Relaxed structures: Ba2BiI

In Ba2BiI, one Ba atom in 14 was replaced by Ca or La. All runs used one cell of 28 atoms, in which the atoms and the lattice relaxed.

Ba2BiI (R-3m), relaxed in r2SCAN+SOC:
{"group": "R-3m", "cell": {"a": 5.13, "c": 24.934}, "sites": [["Ba", "6c", 0, 0, 0.2601], ["Bi", "3a", 0, 0, 0], ["I", "3b", 0, 0, 0.5]]}

Ca substituting for Ba in Ba2BiI (R-3m), 1 in 14, relaxed in r2SCAN:
{"group": "R3", "cell": {"a": 13.519, "c": 24.893}, "sites": [["Ba", "3a", 0, 0, 0.2606], ["Ba", "9b", 0.0444, 0.2359, 0.9276], ["Ba", "9b", 0.051, 0.2406, 0.4077], ["Ba", "9b", 0.1399, 0.7133, 0.2593], ["Ba", "9b", 0.1413, 0.7157, 0.7415], ["Bi", "3a", 0, 0, 0.0027], ["Bi", "9b", 0.046, 0.2327, 0.6676], ["Bi", "9b", 0.1443, 0.7168, 0.0007], ["Ca", "3a", 0, 0, 0.7215], ["I", "3a", 0, 0, 0.5003], ["I", "9b", 0.0475, 0.2389, 0.1674], ["I", "9b", 0.1462, 0.7122, 0.4998]]}

Ca substituting for Ba in Ba2BiI (R-3m), 1 in 14, relaxed in PBEsol:
{"group": "R3", "cell": {"a": 13.3, "c": 24.235}, "sites": [["Ba", "3a", 0, 0, 0.7408], ["Ba", "9b", 0.0461, 0.8065, 0.4087], ["Ba", "9b", 0.0494, 0.8083, 0.9237], ["Ba", "9b", 0.1416, 0.4307, 0.7403], ["Ba", "9b", 0.1435, 0.4261, 0.2575], ["Bi", "3a", 0, 0, 0.9971], ["Bi", "9b", 0.0498, 0.8107, 0.6659], ["Bi", "9b", 0.1464, 0.4342, 0.9991], ["Ca", "3a", 0, 0, 0.2743], ["I", "3a", 0, 0, 0.4997], ["I", "9b", 0.0445, 0.8167, 0.1682], ["I", "9b", 0.1422, 0.4277, 0.4993]]}

Ca substituting for Ba in Ba2BiI (R-3m), 1 in 14, relaxed in r2SCAN+SOC:
{"group": "R3", "cell": {"a": 13.498, "c": 24.899}, "sites": [["Ba", "3a", 0, 0, 0.7393], ["Ba", "9b", 0.0466, 0.8065, 0.4073], ["Ba", "9b", 0.049, 0.808, 0.9252], ["Ba", "9b", 0.1417, 0.4308, 0.739], ["Ba", "9b", 0.1437, 0.4261, 0.259], ["Bi", "3a", 0, 0, 0.9973], ["Bi", "9b", 0.0501, 0.811, 0.666], ["Bi", "9b", 0.1467, 0.4341, 0.999], ["Ca", "3a", 0, 0, 0.2783], ["I", "3a", 0, 0, 0.4998], ["I", "9b", 0.0455, 0.8132, 0.167], ["I", "9b", 0.142, 0.4278, 0.4993]]}

La substituting for Ba in Ba2BiI (R-3m), 1 in 14, relaxed in r2SCAN:
{"group": "R3", "cell": {"a": 13.477, "c": 24.648}, "sites": [["Ba", "3a", 0, 0, 0.7409], ["Ba", "9b", 0.0463, 0.805, 0.4093], ["Ba", "9b", 0.0475, 0.8079, 0.9243], ["Ba", "9b", 0.1402, 0.4305, 0.7394], ["Ba", "9b", 0.1453, 0.4279, 0.2584], ["Bi", "3a", 0, 0, 0.9978], ["Bi", "9b", 0.0504, 0.8108, 0.6666], ["Bi", "9b", 0.1511, 0.4397, 0.9977], ["I", "3a", 0, 0, 0.4996], ["I", "9b", 0.0437, 0.8191, 0.1695], ["I", "9b", 0.1407, 0.4267, 0.4995], ["La", "3a", 0, 0, 0.2676]]}

La substituting for Ba in Ba2BiI (R-3m), 1 in 14, relaxed in PBEsol:
{"group": "R3", "cell": {"a": 13.261, "c": 23.985}, "sites": [["Ba", "3a", 0, 0, 0.7423], ["Ba", "9b", 0.0457, 0.8047, 0.4108], ["Ba", "9b", 0.0481, 0.8083, 0.9229], ["Ba", "9b", 0.1399, 0.4303, 0.7408], ["Ba", "9b", 0.1451, 0.4278, 0.2569], ["Bi", "3a", 0, 0, 0.9978], ["Bi", "9b", 0.0502, 0.8106, 0.6665], ["Bi", "9b", 0.1508, 0.4399, 0.9977], ["I", "3a", 0, 0, 0.4994], ["I", "9b", 0.0431, 0.8201, 0.17], ["I", "9b", 0.1411, 0.4268, 0.4996], ["La", "3a", 0, 0, 0.265]]}

La substituting for Ba in Ba2BiI (R-3m), 1 in 14, relaxed in r2SCAN+SOC:
{"group": "R3", "cell": {"a": 13.458, "c": 24.646}, "sites": [["Ba", "3a", 0, 0, 0.2592], ["Ba", "9b", 0.0431, 0.2362, 0.9272], ["Ba", "9b", 0.0508, 0.2388, 0.4083], ["Ba", "9b", 0.1383, 0.7129, 0.2574], ["Ba", "9b", 0.1412, 0.7142, 0.7423], ["Bi", "3a", 0, 0, 0.0022], ["Bi", "9b", 0.0446, 0.227, 0.6689], ["Bi", "9b", 0.1441, 0.717, 0.0001], ["I", "3a", 0, 0, 0.5004], ["I", "9b", 0.0474, 0.24, 0.1671], ["I", "9b", 0.1524, 0.7103, 0.4972], ["La", "3a", 0, 0, 0.7325]]}
